Relaxed structures: Fm-3m KF(100) on Pm-3m K3AuO(110)

8 cells of KF(100) on 3 of K3AuO(110), with [011] along [1-10]; the film is strained by +4.2% and −1.7% in the plane and −0.2% along its normal. The learned potential PET-MAD placed the film on the substrate, for up to three pairs of terminations. DFT then relaxed up to 6 Å on each side of the interface, with the rest of the substrate held and the rest of the film rigid, and the same atoms of each slab alone.

The interface (18 Au, 56 F, 110 K and 18 O atoms), relaxed in r2SCAN+rVV10:
202
Lattice="0 7.3334 0 -15.5564 0 0 0 0 53.76" pbc="T T F"
K -12.969 2.063 7.3
K -7.783 2.063 7.3
K -2.598 2.063 7.3
O -12.966 0.08 8.694
O -7.781 0.08 8.694
O -2.595 0.08 8.694
K -15.554 6.961 8.665
K -10.369 6.961 8.665
K -5.183 6.961 8.665
Au -10.375 3.418 8.938
Au -5.19 3.418 8.938
Au -0.004 3.418 8.938
K -12.967 5.343 10.355
K -7.781 5.343 10.355
K -2.596 5.343 10.355
K -12.964 1.646 10.744
K -7.779 1.646 10.744
K -2.593 1.646 10.744
Au -10.371 0 12.37
Au -5.186 0 12.37
Au 0 0 12.37
O -12.964 3.667 12.37
K -10.371 3.667 12.37
O -7.778 3.667 12.37
K -5.186 3.667 12.37
O -2.593 3.667 12.37
K 0 3.667 12.37
K -12.964 1.833 14.204
K -7.778 1.833 14.204
K -2.593 1.833 14.204
K -12.964 5.5 14.204
K -7.778 5.5 14.204
K -2.593 5.5 14.204
O -12.964 0 16.037
K -10.371 0 16.037
O -7.778 0 16.037
K -5.186 0 16.037
O -2.593 0 16.037
K 0 0 16.037
Au -10.371 3.667 16.037
Au -5.186 3.667 16.037
Au 0 3.667 16.037
K -12.964 1.833 17.87
K -7.778 1.833 17.87
K -2.593 1.833 17.87
K -12.964 5.5 17.87
K -7.778 5.5 17.87
K -2.593 5.5 17.87
Au -10.371 0 19.704
Au -5.186 0 19.704
Au 0 0 19.704
O -12.964 3.667 19.704
K -10.371 3.667 19.704
O -7.778 3.667 19.704
K -5.186 3.667 19.704
O -2.593 3.667 19.704
K 0 3.667 19.704
K -12.964 1.833 21.537
K -7.778 1.833 21.537
K -2.593 1.833 21.537
K -12.964 5.5 21.537
K -7.778 5.5 21.537
K -2.593 5.5 21.537
K -15.541 0.037 23.34
K -10.38 0.045 23.334
K -5.19 0.024 23.34
Au -15.516 3.595 23.33
Au -10.399 3.593 23.302
O -2.586 -0.001 23.399
Au -5.198 3.607 23.359
O -12.96 7.325 23.433
O -7.787 7.329 23.414
K -2.51 5.25 24.945
K -7.899 5.249 24.971
K -12.928 5.262 25.036
K -12.936 1.732 25.411
K -7.859 1.727 25.399
K -2.532 1.719 25.386
Au -5.172 7.24 26.685
Au -10.363 7.197 26.775
Au -0.002 7.196 26.752
K -5.194 3.323 27.005
O -7.823 3.77 27.147
O -2.56 3.773 27.095
O -12.951 3.755 27.236
K -15.508 3.267 27.287
K -10.412 3.243 27.438
K -7.663 5.964 28.16
K -2.662 5.953 28.15
K -12.984 5.944 28.281
K -12.837 3.725 30.396
K -8.806 3.759 30.482
K -1.245 3.767 30.541
F -14.648 5.735 30.509
F -10.99 5.729 30.5
K -9.019 0.247 30.628
K -5.043 0.212 30.589
K -1.063 0.23 30.606
K -5.022 3.766 30.627
F -6.99 5.697 30.615
F -3.088 5.686 30.642
K -12.797 0.376 30.746
F -14.819 2.053 30.699
F -10.816 2.082 30.654
F -6.961 1.949 30.762
F -3.098 1.942 30.77
F -8.964 0.166 33.232
F -1.11 0.16 33.235
F -12.817 3.825 33.205
F -5.034 3.849 33.236
F -8.91 3.854 33.202
F -1.156 3.857 33.214
K -10.887 5.64 33.163
K -14.736 5.65 33.172
K -6.988 5.683 33.224
K -3.086 5.687 33.237
F -12.805 0.194 33.269
F -5.039 0.161 33.252
K -14.775 2.039 33.271
K -6.981 1.999 33.281
K -3.088 1.992 33.284
K -10.852 2.052 33.258
K -12.813 0.175 35.869
K -8.924 0.175 35.869
K -5.035 0.175 35.869
K -1.146 0.175 35.869
F -14.758 2.008 35.869
F -10.868 2.008 35.869
F -6.979 2.008 35.869
F -3.09 2.008 35.869
K -12.813 3.842 35.869
K -8.924 3.842 35.869
K -5.035 3.842 35.869
K -1.146 3.842 35.869
F -14.758 5.675 35.869
F -10.868 5.675 35.869
F -6.979 5.675 35.869
F -3.09 5.675 35.869
F -12.813 0.175 38.501
F -8.924 0.175 38.501
F -5.035 0.175 38.501
F -1.146 0.175 38.501
K -14.758 2.008 38.501
K -10.868 2.008 38.501
K -6.979 2.008 38.501
K -3.09 2.008 38.501
F -12.813 3.842 38.501
F -8.924 3.842 38.501
F -5.035 3.842 38.501
F -1.146 3.842 38.501
K -14.758 5.675 38.501
K -10.868 5.675 38.501
K -6.979 5.675 38.501
K -3.09 5.675 38.501
K -12.813 0.175 41.133
K -8.924 0.175 41.133
K -5.035 0.175 41.133
K -1.146 0.175 41.133
F -14.758 2.008 41.133
F -10.868 2.008 41.133
F -6.979 2.008 41.133
F -3.09 2.008 41.133
K -12.813 3.842 41.133
K -8.924 3.842 41.133
K -5.035 3.842 41.133
K -1.146 3.842 41.133
F -14.758 5.675 41.133
F -10.868 5.675 41.133
F -6.979 5.675 41.133
F -3.09 5.675 41.133
F -12.812 0.179 43.779
F -8.923 0.179 43.779
F -5.034 0.179 43.779
F -1.145 0.179 43.779
K -14.748 2.016 43.767
K -10.859 2.016 43.767
K -6.969 2.016 43.767
K -3.08 2.016 43.767
F -12.812 3.846 43.779
F -8.923 3.846 43.779
F -5.034 3.846 43.779
F -1.145 3.846 43.779
K -14.748 5.683 43.767
K -10.859 5.683 43.767
K -6.969 5.683 43.767
K -3.08 5.683 43.767
K -12.812 0.175 46.4
K -8.923 0.175 46.4
K -5.034 0.175 46.4
K -1.145 0.175 46.4
F -14.757 2.007 46.378
F -10.868 2.007 46.378
F -6.979 2.007 46.378
F -3.09 2.007 46.378
K -12.812 3.841 46.4
K -8.923 3.841 46.4
K -5.034 3.841 46.4
K -1.145 3.841 46.4
F -14.757 5.673 46.378
F -10.868 5.673 46.378
F -6.979 5.673 46.378
F -3.09 5.673 46.378

The strained slab of Fm-3m KF(100) alone (56 F and 56 K atoms), relaxed in r2SCAN+rVV10:
112
Lattice="0 7.3334 0 -15.5564 0 0 0 0 28.8" pbc="T T F"
K -12.81 0.172 6.501
K -8.921 0.172 6.501
K -5.032 0.172 6.501
K -1.143 0.172 6.501
F -14.755 2.006 6.52
F -10.866 2.006 6.52
F -6.976 2.006 6.52
F -3.087 2.006 6.52
K -12.81 3.839 6.501
K -8.921 3.839 6.501
K -5.032 3.839 6.501
K -1.143 3.839 6.501
F -14.755 5.672 6.52
F -10.866 5.672 6.52
F -6.976 5.672 6.52
F -3.087 5.672 6.52
F -12.811 0.173 9.128
F -8.921 0.173 9.128
F -5.032 0.173 9.128
F -1.143 0.173 9.128
K -14.755 2.006 9.138
K -10.866 2.006 9.138
K -6.976 2.006 9.138
K -3.087 2.006 9.138
F -12.811 3.84 9.128
F -8.921 3.84 9.128
F -5.032 3.84 9.128
F -1.143 3.84 9.128
K -14.755 5.672 9.138
K -10.866 5.672 9.138
K -6.976 5.672 9.138
K -3.087 5.672 9.138
K -12.81 0.172 11.769
K -8.921 0.172 11.769
K -5.032 0.172 11.769
K -1.143 0.172 11.769
F -14.754 2.005 11.769
F -10.865 2.005 11.769
F -6.976 2.005 11.769
F -3.087 2.005 11.769
K -12.81 3.839 11.769
K -8.921 3.839 11.769
K -5.032 3.839 11.769
K -1.143 3.839 11.769
F -14.754 5.672 11.769
F -10.865 5.672 11.769
F -6.976 5.672 11.769
F -3.087 5.672 11.769
F -12.81 0.172 14.4
F -8.921 0.172 14.4
F -5.032 0.172 14.4
F -1.143 0.172 14.4
K -14.754 2.005 14.4
K -10.865 2.005 14.4
K -6.976 2.005 14.4
K -3.087 2.005 14.4
F -12.81 3.839 14.4
F -8.921 3.839 14.4
F -5.032 3.839 14.4
F -1.143 3.839 14.4
K -14.754 5.672 14.4
K -10.865 5.672 14.4
K -6.976 5.672 14.4
K -3.087 5.672 14.4
K -12.81 0.172 17.032
K -8.921 0.172 17.032
K -5.032 0.172 17.032
K -1.143 0.172 17.032
F -14.754 2.005 17.032
F -10.865 2.005 17.032
F -6.976 2.005 17.032
F -3.087 2.005 17.032
K -12.81 3.839 17.032
K -8.921 3.839 17.032
K -5.032 3.839 17.032
K -1.143 3.839 17.032
F -14.754 5.672 17.032
F -10.865 5.672 17.032
F -6.976 5.672 17.032
F -3.087 5.672 17.032
F -12.809 0.176 19.679
F -8.92 0.176 19.679
F -5.031 0.176 19.679
F -1.142 0.176 19.679
K -14.744 2.013 19.666
K -10.855 2.013 19.666
K -6.966 2.013 19.666
K -3.077 2.013 19.666
F -12.809 3.843 19.679
F -8.92 3.843 19.679
F -5.031 3.843 19.679
F -1.142 3.843 19.679
K -14.744 5.68 19.666
K -10.855 5.68 19.666
K -6.966 5.68 19.666
K -3.077 5.68 19.666
K -12.809 0.172 22.299
K -8.92 0.172 22.299
K -5.031 0.172 22.299
K -1.142 0.172 22.299
F -14.754 2.004 22.277
F -10.865 2.004 22.277
F -6.976 2.004 22.277
F -3.087 2.004 22.277
K -12.809 3.838 22.299
K -8.92 3.838 22.299
K -5.031 3.838 22.299
K -1.142 3.838 22.299
F -14.754 5.671 22.277
F -10.865 5.671 22.277
F -6.976 5.671 22.277
F -3.087 5.671 22.277
